Relaxed structures from a DFT study of interstitial H near the interface of amorphous Al2O3 on β-Ga2O3(-201)

They can include metastable forms and reference structures, such as a clean host or a free molecule. Learned potentials proposed many of the starting structures, and made any amorphous part.

A periodic cell (Al48Ga60HO162, charge +1), relaxed in r2SCAN:
271
Lattice="10.5862 0 0 0.3246 10.5813 0 0 0 25.3893" pbc="T T T"
Al 0.458 9.925 0.02
Ga 6.008 8.637 0.108
Ga 3.683 6.655 0.226
Ga 9.851 2.269 0.329
Ga 7.836 0.129 0.413
H 3.661 2.714 0.395
Ga 1.651 4.284 0.429
O 5.448 6.946 0.818
O 3.382 4.83 0.86
O 3.696 1.945 0.999
O 0.935 2.718 1.093
O 0.369 5.535 1.081
O 7.601 9.075 1.055
O 4.786 10.023 1.094
O 9.588 0.472 1.179
O 6.154 4.024 1.2
O 8.367 6.135 1.173
O 6.607 1.417 1.283
O 2.622 7.703 1.29
O 10.492 8.501 1.316
O 1.847 10.449 1.31
O 8.769 3.398 1.397
Ga 6.495 5.913 2.043
Ga 1.995 1.633 2.231
Ga 8.704 8.038 2.206
Ga 3.205 9.306 2.161
Ga 4.351 3.926 2.275
Ga 1.04 7.205 2.254
Ga 5.151 0.746 2.46
Ga 7.258 2.913 2.494
Ga 9.378 4.956 2.489
Ga 10.84 10.119 2.626
O 2.759 3.237 3.144
O 3.348 0.481 3.231
O 4.969 5.414 3.216
O 7.143 7.373 3.179
O 5.449 2.54 3.319
O 9.898 6.728 3.264
O 7.657 4.649 3.367
O 2.089 6.042 3.414
O 4.304 8.251 3.407
O 1.509 8.859 3.406
O 0.617 1.091 3.492
O 9.279 9.451 3.468
O 6.499 10.237 3.543
O 8.32 1.768 3.59
O 10.527 3.931 3.558
Ga 3.757 6.589 3.998
Ga 1.652 4.383 4.086
Ga 6.008 8.526 4.055
Ga 7.832 0.102 4.193
Ga 9.996 2.281 4.166
Ga 3.192 0.56 5.129
Ga 9.749 6.91 5.147
Ga 5.375 2.663 5.22
Ga 7.555 4.795 5.228
Ga 1.379 8.986 5.26
O 4.902 0.963 5.688
O 7.08 3.091 5.729
O 9.271 5.222 5.714
O 0.859 7.298 5.722
O 3.08 9.465 5.714
O 2.058 1.75 5.939
O 4.216 3.875 5.922
O 1.492 4.514 5.935
O 6.404 5.992 5.949
O 3.66 6.649 5.879
O 8.6 8.084 5.949
O 5.86 8.726 5.915
O 7.69 0.28 6.015
O 9.866 2.41 6.001
O 10.784 10.196 5.975
Ga 0.505 1.159 6.992
Ga 8.105 2.047 7.029
Ga 2.677 3.278 6.979
Ga 10.285 4.166 6.997
Ga 4.85 5.41 6.957
Ga 1.893 6.264 6.971
Ga 7.052 7.511 6.985
Ga 4.094 8.387 6.955
Ga 9.233 9.61 7.011
Ga 6.253 10.503 6.987
O 2.519 7.818 7.945
O 9.319 0.797 8.011
O 6.536 1.471 7.995
O 0.919 2.921 7.99
O 8.724 3.597 8.005
O 3.106 5.048 7.983
O 0.346 5.684 7.998
O 5.274 7.146 7.982
O 7.458 9.249 8
O 4.71 9.92 7.975
O 1.548 0.082 8.2
O 3.729 2.208 8.186
O 5.896 4.334 8.197
O 8.092 6.436 8.21
O 10.277 8.535 8.213
Ga 3.238 0.532 8.769
Ga 5.4 2.668 8.8
Ga 7.573 4.78 8.815
Ga 9.779 6.866 8.806
Ga 1.381 8.988 8.785
Ga 9.2 0.921 9.875
Ga 0.792 3.054 9.861
Ga 2.984 5.163 9.864
Ga 5.174 7.264 9.856
Ga 7.351 9.374 9.87
O 0.317 1.363 10.4
O 2.5 3.474 10.391
O 4.68 5.591 10.427
O 6.87 7.688 10.419
O 9.048 9.812 10.411
O 5.859 0.006 10.6
O 3.122 0.652 10.622
O 8.036 2.127 10.622
O 10.213 4.253 10.617
O 1.824 6.354 10.647
O 4.002 8.455 10.606
O 1.257 9.105 10.635
O 5.294 2.784 10.654
O 7.471 4.903 10.673
O 9.669 7.001 10.663
Ga 1.355 0.29 11.635
Ga 6.483 1.538 11.646
Ga 4.642 9.995 11.623
Ga 3.532 2.421 11.666
Ga 8.669 3.666 11.658
Ga 5.699 4.538 11.715
Ga 0.262 5.774 11.683
Ga 7.891 6.638 11.718
Ga 2.457 7.882 11.659
Ga 10.086 8.744 11.673
O 1.986 1.819 12.637
O 10.707 10.295 12.629
O 4.733 1.176 12.708
O 6.93 3.3 12.732
O 4.127 3.966 12.664
O 6.324 6.074 12.705
O 8.529 8.182 12.666
O 2.878 9.618 12.663
O 7.522 0.452 12.827
O 9.717 2.586 12.825
O 1.303 4.685 12.841
O 9.12 5.417 12.768
O 0.688 7.539 12.778
O 5.684 8.917 12.821
O 3.464 6.851 12.937
Ga 9.218 0.909 13.35
Ga 0.823 3.011 13.394
Ga 7.366 9.36 13.413
Ga 2.967 5.16 13.459
Ga 5.159 7.28 13.463
Al 2.795 9.731 14.436
Al 4.67 1.206 14.514
Al 6.886 3.376 14.533
Al 9.14 5.487 14.595
Al 0.566 7.635 14.595
O 4.454 10.148 14.938
O 6.299 1.753 14.994
O 1.299 0.246 15.143
O 8.545 3.865 15.072
O 0.192 5.965 15.109
O 9.089 0.979 15.186
O 0.742 2.921 15.221
O 5.665 4.525 15.204
O 2.17 8.229 15.151
O 3.528 2.305 15.348
O 2.882 5.047 15.266
O 8.015 6.671 15.312
O 5.334 7.371 15.307
O 7.267 9.488 15.252
O 9.992 8.748 15.394
Al 6.433 6.066 15.917
Al 1.862 1.716 16.007
Al 7.31 0.665 16.109
Al 4.067 3.891 16.09
Al 9.641 2.723 16.21
Al 5.566 9.047 16.16
Al 10.506 10.348 16.168
Al 1.357 5.142 16.439
Al 8.467 8.282 16.42
Al 2.347 8.297 16.956
O 5.652 0.119 17.062
O 0.113 1.369 17.124
O 7.974 2.241 17.068
O 10.472 4.167 17.185
O 8.726 10.188 17.232
O 1.51 6.768 17.341
O 6.751 8.062 17.329
O 3.954 9.038 17.259
O 2.643 4.15 17.425
O 6.93 5.229 17.385
O 1.048 9.447 17.448
O 2.614 1.032 17.546
O 5.093 3.494 17.661
O 9.316 7.171 17.701
Al 4.098 0.131 17.91
Al 6.971 3.385 18.084
Al 1.087 0.416 18.275
Al 8.212 5.92 18.35
Al 3.805 4.081 18.717
Al 0.331 7.389 18.683
Al 7.788 0.517 18.807
Al 10.211 4.078 18.915
O 8.459 4.234 18.989
Al 6.625 8.242 19.101
O 6.621 1.892 19.17
O 10.708 5.715 19.562
O 2.102 7.871 19.63
O 4.37 0.409 19.668
O 4.169 5.517 19.675
O 7.482 6.779 19.712
O 4.923 8.292 19.714
O 7.537 9.607 19.703
O 1.166 0.155 19.949
O 9.134 0.658 19.892
O 0.455 2.847 19.865
O 10.305 8.556 19.919
O 3.489 2.905 20.003
Al 3.603 7.133 20.118
Al 5.214 2.03 20.279
Al 1.939 3.031 20.815
Al 1.235 9.085 20.827
Al 9.058 9.571 20.844
Al 4.41 9.668 20.781
Al 10.521 1.25 20.89
O 5.814 3.675 20.993
Al 5.028 5.254 21.343
Al 0.327 5.777 21.308
Al 7.987 6.459 21.378
O 1.663 4.612 21.689
O 9.236 5.202 21.847
O 4.078 6.816 21.815
O 2.909 9.379 21.75
O 8.645 7.997 21.913
O 10.61 10.212 21.919
O 5.401 1.432 21.985
O 1.571 1.796 21.96
O 0.906 7.269 22.02
O 6.409 6.2 22.067
O 5.534 9.268 22.084
O 9.485 2.181 22.249
O 8.158 10.503 22.313
Al 6.173 0.015 22.708
Al 5.608 3.092 22.77
O 4.3 4.374 22.795
Al 5.484 7.591 22.817
Al 8.878 3.709 22.902
Al 9.273 0.607 23.198
Al 2.652 4.713 23.176
O 7.178 3.68 23.524
Al 3.087 9.342 23.529
Al 1.747 1.67 23.673
Al 0.962 7.323 23.746
Al 8.628 8.267 23.654
O 6.926 7.902 23.993
O 3.064 0.454 24.065
O 2.115 3.349 24.193
O 9.848 7.016 24.25
O 4.266 8.11 24.2
O 2.165 6.061 24.261
O 1.519 8.906 24.271
O 0.239 1.003 24.364
O 5.258 2.353 24.431
O 9.755 4.118 24.422
O 9.407 9.705 24.407
O 6.244 10.425 24.474
O 8.234 1.656 24.7
Al 4.52 0.819 25.088
Al 6.797 2.87 25.172
Al 9.548 5.639 25.302

A periodic cell (Al48Ga60HO162, charge +1), relaxed in r2SCAN:
271
Lattice="10.5862 0 0 0.3246 10.5813 0 0 0 25.3893" pbc="T T T"
Al 0.462 9.917 0.026
Ga 5.97 8.645 0.14
Ga 3.665 6.648 0.214
Ga 9.89 2.21 0.334
Ga 7.814 0.136 0.405
Ga 1.679 4.229 0.434
O 3.4 4.81 0.793
O 5.439 6.918 0.779
O 7.594 9.073 1.035
O 0.96 2.674 1.088
O 0.394 5.506 1.074
O 8.39 6.111 1.149
O 4.769 9.941 1.088
O 9.587 0.456 1.175
O 3.868 1.894 1.239
O 8.631 3.349 1.22
O 6.146 4.037 1.199
O 6.647 1.442 1.272
O 2.605 7.679 1.287
O 10.483 8.484 1.311
O 1.85 10.421 1.314
Ga 6.422 5.874 2.04
Ga 2.06 1.589 2.233
Ga 4.311 3.778 2.17
Ga 8.684 8.027 2.191
Ga 3.195 9.261 2.188
Ga 1.029 7.182 2.252
Ga 5.059 0.79 2.455
Ga 7.23 2.879 2.54
Ga 9.346 4.972 2.466
Ga 10.834 10.103 2.632
O 7.109 7.347 3.143
O 2.728 3.206 3.162
O 4.916 5.319 3.166
O 3.312 0.375 3.299
O 9.879 6.715 3.259
O 5.473 2.52 3.363
O 7.665 4.612 3.354
O 2.06 6.015 3.415
O 4.287 8.178 3.409
O 1.486 8.826 3.41
O 0.621 1.069 3.483
O 10.483 3.899 3.494
O 9.251 9.44 3.452
O 6.457 10.238 3.502
O 8.334 1.748 3.576
Ga 3.755 6.504 3.988
Ga 5.983 8.52 4.03
Ga 1.611 4.355 4.066
Ga 7.791 0.089 4.168
Ga 10.006 2.25 4.166
Ga 9.744 6.883 5.143
Ga 3.183 0.513 5.169
Ga 5.366 2.638 5.241
Ga 7.555 4.763 5.223
Ga 1.371 8.953 5.261
O 4.892 0.938 5.711
O 7.079 3.065 5.732
O 9.27 5.192 5.702
O 0.848 7.268 5.727
O 3.065 9.418 5.742
O 4.207 3.844 5.941
O 1.47 4.478 5.923
O 6.398 5.959 5.937
O 3.651 6.604 5.876
O 8.594 8.057 5.942
O 5.855 8.701 5.902
O 7.681 0.257 5.998
O 2.049 1.714 5.958
O 9.865 2.388 5.998
O 10.779 10.169 5.974
Ga 0.497 1.131 6.998
Ga 8.1 2.022 7.026
Ga 2.665 3.25 6.982
Ga 10.28 4.141 6.996
Ga 4.843 5.38 6.955
Ga 1.887 6.232 6.967
Ga 7.045 7.484 6.969
Ga 4.088 8.349 6.957
Ga 9.225 9.585 6.997
Ga 6.249 10.475 6.987
O 9.312 0.774 8.007
O 6.534 1.445 7.998
O 0.912 2.898 7.995
O 8.719 3.573 8.005
O 3.092 5.018 7.985
O 0.337 5.659 7.998
O 5.272 7.117 7.977
O 2.516 7.778 7.957
O 7.455 9.225 7.993
O 4.707 9.886 7.98
O 1.541 0.054 8.209
O 3.721 2.181 8.196
O 5.89 4.31 8.199
O 8.084 6.413 8.203
O 10.269 8.514 8.21
Ga 3.234 0.502 8.771
Ga 5.394 2.642 8.8
Ga 7.568 4.758 8.812
Ga 9.771 6.845 8.802
Ga 1.375 8.957 8.783
Ga 9.195 0.905 9.871
Ga 0.787 3.039 9.862
Ga 2.976 5.147 9.863
Ga 5.17 7.248 9.852
Ga 7.347 9.358 9.863
O 0.31 1.348 10.403
O 2.493 3.46 10.398
O 4.673 5.576 10.425
O 6.865 7.674 10.417
O 9.042 9.798 10.411
O 3.119 0.635 10.625
O 8.033 2.112 10.624
O 10.21 4.239 10.621
O 4 8.438 10.608
O 1.252 9.088 10.636
O 6.183 10.571 10.602
O 5.291 2.769 10.656
O 7.467 4.89 10.673
O 1.821 6.339 10.652
O 9.663 6.986 10.662
Ga 1.352 0.276 11.633
Ga 6.48 1.524 11.645
Ga 4.64 9.98 11.623
Ga 3.53 2.407 11.666
Ga 8.665 3.654 11.657
Ga 5.695 4.527 11.713
Ga 0.257 5.761 11.684
Ga 7.888 6.627 11.717
Ga 2.453 7.868 11.661
Ga 10.083 8.732 11.671
O 1.984 1.805 12.64
O 10.704 10.284 12.632
O 4.734 1.167 12.712
O 6.929 3.293 12.734
O 4.126 3.953 12.667
O 6.32 6.064 12.706
O 8.524 8.171 12.666
O 2.878 9.607 12.665
O 7.519 0.445 12.833
O 9.713 2.579 12.83
O 1.298 4.675 12.847
O 9.117 5.408 12.773
O 0.686 7.53 12.78
O 5.68 8.908 12.827
O 3.461 6.84 12.942
Ga 9.216 0.9 13.35
Ga 0.821 2.999 13.393
Ga 7.362 9.35 13.413
Ga 2.964 5.147 13.458
Ga 5.156 7.27 13.468
Al 2.799 9.73 14.435
Al 4.673 1.208 14.516
Al 6.887 3.377 14.531
Al 9.142 5.486 14.6
Al 0.569 7.636 14.595
O 4.457 10.15 14.945
O 6.302 1.756 15.003
O 1.303 0.241 15.15
O 8.544 3.863 15.085
O 0.194 5.968 15.114
O 9.088 0.983 15.188
O 0.743 2.911 15.221
O 5.668 4.526 15.208
O 2.175 8.23 15.154
O 2.882 5.043 15.267
O 8.017 6.672 15.315
O 5.334 7.372 15.314
O 7.265 9.491 15.254
O 3.532 2.305 15.357
O 9.994 8.75 15.391
Al 6.435 6.067 15.917
Al 1.865 1.712 16.009
Al 7.314 0.664 16.108
Al 4.069 3.893 16.096
Al 9.649 2.722 16.213
Al 5.565 9.054 16.166
Al 10.504 10.348 16.17
Al 1.365 5.154 16.443
Al 8.467 8.291 16.418
Al 2.353 8.307 16.957
O 5.659 0.127 17.078
O 0.116 1.368 17.125
O 7.981 2.229 17.097
O 10.485 4.17 17.183
O 8.735 10.189 17.228
O 1.517 6.78 17.344
O 6.754 8.075 17.334
O 3.958 9.052 17.27
O 2.656 4.172 17.439
O 6.931 5.241 17.392
O 1.044 9.445 17.455
O 2.616 1.037 17.556
O 5.102 3.505 17.669
O 9.316 7.188 17.701
Al 4.107 0.149 17.929
Al 6.98 3.403 18.091
Al 1.087 0.417 18.279
Al 8.21 5.942 18.355
Al 3.824 4.116 18.722
Al 0.333 7.423 18.673
Al 7.803 0.557 18.795
Al 10.225 4.102 18.913
O 8.472 4.257 18.988
Al 6.637 8.278 19.101
O 6.631 1.927 19.198
O 10.722 5.742 19.551
O 2.112 7.908 19.628
O 4.381 0.458 19.695
O 4.191 5.563 19.667
O 7.478 6.804 19.718
O 4.934 8.344 19.72
O 7.55 9.643 19.695
O 9.151 0.687 19.881
O 0.475 2.873 19.863
O 10.306 8.578 19.919
O 1.178 0.17 19.953
O 3.522 2.955 20.03
Al 3.616 7.178 20.103
Al 5.229 2.075 20.302
Al 1.953 3.059 20.815
Al 1.235 9.101 20.84
Al 9.06 9.605 20.842
Al 4.404 9.709 20.793
Al 10.536 1.27 20.887
O 5.859 3.758 20.985
Al 5.046 5.327 21.337
Al 0.346 5.815 21.293
Al 7.999 6.494 21.382
O 1.688 4.651 21.675
O 9.254 5.235 21.833
O 4.098 6.869 21.801
O 2.911 9.423 21.772
O 8.649 8.029 21.917
O 10.61 10.237 21.915
O 5.442 1.54 22.047
O 1.591 1.817 21.955
O 0.918 7.312 22.002
O 6.425 6.251 22.095
O 5.529 9.347 22.1
O 9.509 2.204 22.235
O 8.154 10.536 22.309
Al 6.179 0.078 22.742
Al 5.705 3.206 22.733
O 4.342 4.429 22.815
Al 5.49 7.659 22.823
Al 8.94 3.739 22.889
Al 9.273 0.63 23.201
Al 2.67 4.755 23.165
O 7.242 3.696 23.56
Al 3.106 9.397 23.552
Al 1.754 1.703 23.672
Al 0.982 7.362 23.729
Al 8.634 8.294 23.659
O 6.915 8.007 23.993
O 3.075 0.518 24.109
O 2.126 3.382 24.16
O 2.198 6.117 24.224
O 9.868 7.04 24.235
O 4.277 8.158 24.197
O 1.535 8.938 24.267
O 0.256 1.014 24.36
O 9.812 4.15 24.391
O 9.424 9.715 24.401
O 5.901 0.014 24.499
O 5.225 2.547 24.526
O 8.274 1.624 24.646
H 4.663 3.244 24.909
Al 4.468 0.864 25.221
Al 7.049 2.946 25.291
Al 9.599 5.656 25.284

A periodic cell (Al48Ga60HO162, charge -1), relaxed in r2SCAN:
271
Lattice="10.5862 0 0 0.3246 10.5813 0 0 0 25.3893" pbc="T T T"
Ga 3.799 6.58 0.217
Ga 6.002 8.687 0.174
Ga 9.834 2.265 0.303
Ga 7.782 0.247 0.358
Ga 1.711 4.21 0.444
O 3.368 4.823 0.938
O 5.469 7.044 0.99
O 7.651 9.121 1.01
O 0.972 2.654 1.069
O 0.435 5.505 1.073
O 4.789 9.937 1.115
O 9.604 0.455 1.156
O 6.135 4.159 1.24
O 8.416 6.153 1.167
O 3.884 1.926 1.252
O 2.667 7.631 1.279
O 10.514 8.472 1.307
O 1.873 10.406 1.312
O 6.61 1.328 1.382
O 8.866 3.39 1.474
Ga 3.24 9.243 2.129
Ga 2.067 1.575 2.207
Ga 6.434 5.936 2.201
Ga 1.066 7.165 2.214
Ga 8.713 8.046 2.156
Ga 7.26 2.858 2.315
Ga 4.281 3.763 2.253
Ga 5.075 0.764 2.423
Ga 9.362 4.952 2.499
Ga 10.845 10.105 2.6
O 2.721 3.172 3.234
O 7.168 7.399 3.231
O 3.317 0.381 3.297
O 5.482 2.561 3.337
O 4.909 5.324 3.265
O 9.902 6.714 3.262
O 7.629 4.663 3.352
O 1.496 8.82 3.399
O 0.618 1.069 3.485
O 2.051 6.031 3.465
O 4.275 8.208 3.475
O 9.269 9.451 3.459
O 8.286 1.796 3.605
O 10.5 3.945 3.611
O 6.43 10.256 3.585
Ga 3.74 6.532 4.007
Ga 7.794 0.115 4.129
Ga 9.984 2.26 4.117
Ga 1.631 4.359 4.096
Ga 5.982 8.542 4.055
Ga 3.192 0.524 5.144
Ga 9.751 6.89 5.121
Ga 5.383 2.654 5.19
Ga 7.553 4.768 5.199
Ga 1.382 8.956 5.23
O 4.883 0.975 5.742
O 9.252 5.22 5.744
O 7.067 3.095 5.779
O 0.841 7.29 5.764
O 3.057 9.445 5.779
O 3.649 6.619 5.91
O 5.853 8.708 5.938
O 7.69 0.26 5.992
O 2.067 1.715 5.978
O 9.871 2.388 5.989
O 4.226 3.841 5.964
O 1.489 4.494 5.962
O 6.408 5.962 5.965
O 8.608 8.053 5.965
O 10.798 10.162 5.989
Ga 0.504 1.136 6.973
Ga 8.112 2.022 7.002
Ga 2.682 3.251 6.982
Ga 10.288 4.143 6.98
Ga 4.852 5.382 6.956
Ga 1.894 6.241 6.975
Ga 7.054 7.487 6.971
Ga 4.092 8.358 6.964
Ga 9.233 9.591 6.976
Ga 6.256 10.484 6.971
O 9.32 0.777 8.005
O 6.555 1.439 8.016
O 0.917 2.9 7.999
O 8.739 3.565 8.022
O 3.105 5.023 8.004
O 0.347 5.657 8.021
O 5.276 7.122 7.995
O 2.526 7.782 7.99
O 7.462 9.232 7.998
O 4.72 9.893 8.002
O 1.535 0.076 8.231
O 3.72 2.197 8.229
O 5.89 4.323 8.232
O 8.08 6.426 8.234
O 10.261 8.532 8.232
Ga 3.237 0.509 8.763
Ga 5.411 2.64 8.789
Ga 7.583 4.754 8.803
Ga 9.777 6.852 8.791
Ga 1.374 8.971 8.773
Ga 9.198 0.91 9.855
Ga 0.79 3.042 9.851
Ga 2.984 5.147 9.864
Ga 5.176 7.249 9.854
Ga 7.351 9.364 9.854
O 0.305 1.358 10.418
O 2.488 3.467 10.418
O 6.865 7.687 10.435
O 9.039 9.811 10.426
O 4.673 5.585 10.453
O 3.122 0.634 10.629
O 8.04 2.11 10.633
O 10.218 4.237 10.632
O 4.01 8.436 10.624
O 1.257 9.09 10.637
O 6.189 10.569 10.614
O 5.298 2.768 10.658
O 7.476 4.889 10.675
O 1.831 6.336 10.668
O 9.671 6.99 10.662
Ga 1.356 0.276 11.627
Ga 6.485 1.523 11.645
Ga 4.645 9.98 11.625
Ga 3.535 2.404 11.661
Ga 8.671 3.652 11.655
Ga 5.705 4.522 11.71
Ga 0.262 5.762 11.681
Ga 7.896 6.628 11.708
Ga 2.458 7.871 11.661
Ga 10.088 8.733 11.664
O 1.99 1.802 12.644
O 10.712 10.28 12.634
O 4.734 1.163 12.713
O 6.935 3.291 12.738
O 4.133 3.948 12.671
O 6.332 6.061 12.709
O 8.535 8.169 12.67
O 2.877 9.604 12.668
O 7.521 0.443 12.837
O 9.716 2.577 12.833
O 9.125 5.415 12.768
O 0.69 7.532 12.785
O 5.686 8.907 12.835
O 1.3 4.677 12.853
O 3.465 6.845 12.951
Ga 9.221 0.896 13.345
Ga 0.826 2.997 13.389
Ga 7.371 9.347 13.415
Ga 2.971 5.147 13.452
Ga 5.166 7.264 13.465
Al 2.793 9.722 14.437
Al 4.671 1.195 14.516
Al 6.897 3.37 14.538
Al 9.147 5.493 14.588
Al 0.568 7.635 14.598
O 4.451 10.137 14.936
O 6.299 1.748 14.99
O 1.299 0.241 15.139
O 8.559 3.873 15.058
O 0.196 5.966 15.111
O 9.094 0.967 15.18
O 0.746 2.915 15.218
O 5.677 4.522 15.207
O 2.168 8.226 15.163
O 3.529 2.297 15.348
O 2.89 5.043 15.26
O 8.022 6.672 15.313
O 5.343 7.36 15.312
O 7.272 9.479 15.255
O 9.994 8.746 15.398
Al 6.446 6.061 15.926
Al 1.86 1.708 16.011
Al 7.309 0.672 16.116
Al 4.073 3.884 16.087
Al 9.648 2.732 16.206
Al 5.571 9.038 16.162
Al 10.514 10.349 16.165
Al 1.367 5.143 16.442
Al 8.469 8.279 16.427
O 5.636 0.112 17.041
O 7.98 2.27 17.02
Al 2.34 8.296 16.973
O 0.117 1.371 17.118
O 10.488 4.17 17.186
O 8.725 10.194 17.233
O 1.509 6.764 17.347
O 6.756 8.063 17.338
O 3.955 9.02 17.255
O 2.66 4.15 17.415
O 6.949 5.23 17.392
O 1.046 9.456 17.447
O 2.61 1.016 17.54
O 5.11 3.487 17.651
O 9.321 7.174 17.701
Al 4.089 0.107 17.905
Al 6.992 3.375 18.085
Al 1.077 0.423 18.295
Al 8.238 5.908 18.365
Al 3.823 4.085 18.707
Al 0.336 7.389 18.705
Al 7.824 0.473 18.829
Al 10.235 4.071 18.924
O 8.479 4.211 18.976
O 6.648 1.842 19.115
Al 6.64 8.227 19.12
O 4.179 5.544 19.625
O 10.69 5.722 19.566
O 2.115 7.883 19.621
O 4.382 0.387 19.65
O 7.501 6.764 19.719
O 4.939 8.298 19.725
O 7.568 9.583 19.713
O 0.501 2.834 19.835
O 9.182 0.654 19.873
O 10.318 8.554 19.929
O 1.204 0.142 19.957
O 3.498 2.885 19.955
Al 3.61 7.147 20.13
Al 5.224 2 20.199
Al 1.969 3.045 20.817
O 5.86 3.669 20.846
Al 4.443 9.673 20.815
Al 10.552 1.251 20.911
Al 1.254 9.081 20.866
Al 9.084 9.564 20.89
Al 5.048 5.255 21.273
Al 0.308 5.792 21.326
Al 7.998 6.451 21.401
O 1.645 4.631 21.653
O 4.09 6.802 21.809
O 2.95 9.395 21.789
O 5.443 1.404 21.912
O 9.234 5.191 21.852
O 8.66 7.982 21.937
O 10.637 10.21 21.905
O 1.609 1.803 21.952
O 6.404 6.207 22.046
O 0.925 7.293 22.008
O 5.578 9.269 22.101
O 9.511 2.193 22.213
O 8.188 10.508 22.295
O 4.212 4.246 22.523
Al 5.604 3.046 22.604
Al 6.214 0.02 22.741
Al 8.85 3.672 22.943
Al 5.497 7.584 22.862
Al 2.664 4.732 23.131
Al 9.31 0.61 23.237
O 7.09 3.83 23.405
Al 3.159 9.403 23.596
Al 1.799 1.695 23.68
Al 1.034 7.337 23.748
Al 8.668 8.239 23.695
O 6.94 7.943 24.023
O 3.144 0.536 24.099
O 2.092 3.397 24.15
O 2.248 6.085 24.209
O 9.913 6.985 24.236
O 4.323 8.143 24.218
O 0.337 0.957 24.332
O 5.13 2.615 24.346
O 1.588 8.914 24.279
O 9.723 4.119 24.431
O 9.496 9.649 24.361
O 5.927 0.015 24.494
H 5.17 5.456 24.514
O 8.419 1.585 24.565
Al 6.001 4.059 24.875
Al 4.569 1.092 25.138
Al 9.614 5.634 25.323
Al 0.478 9.934 25.386
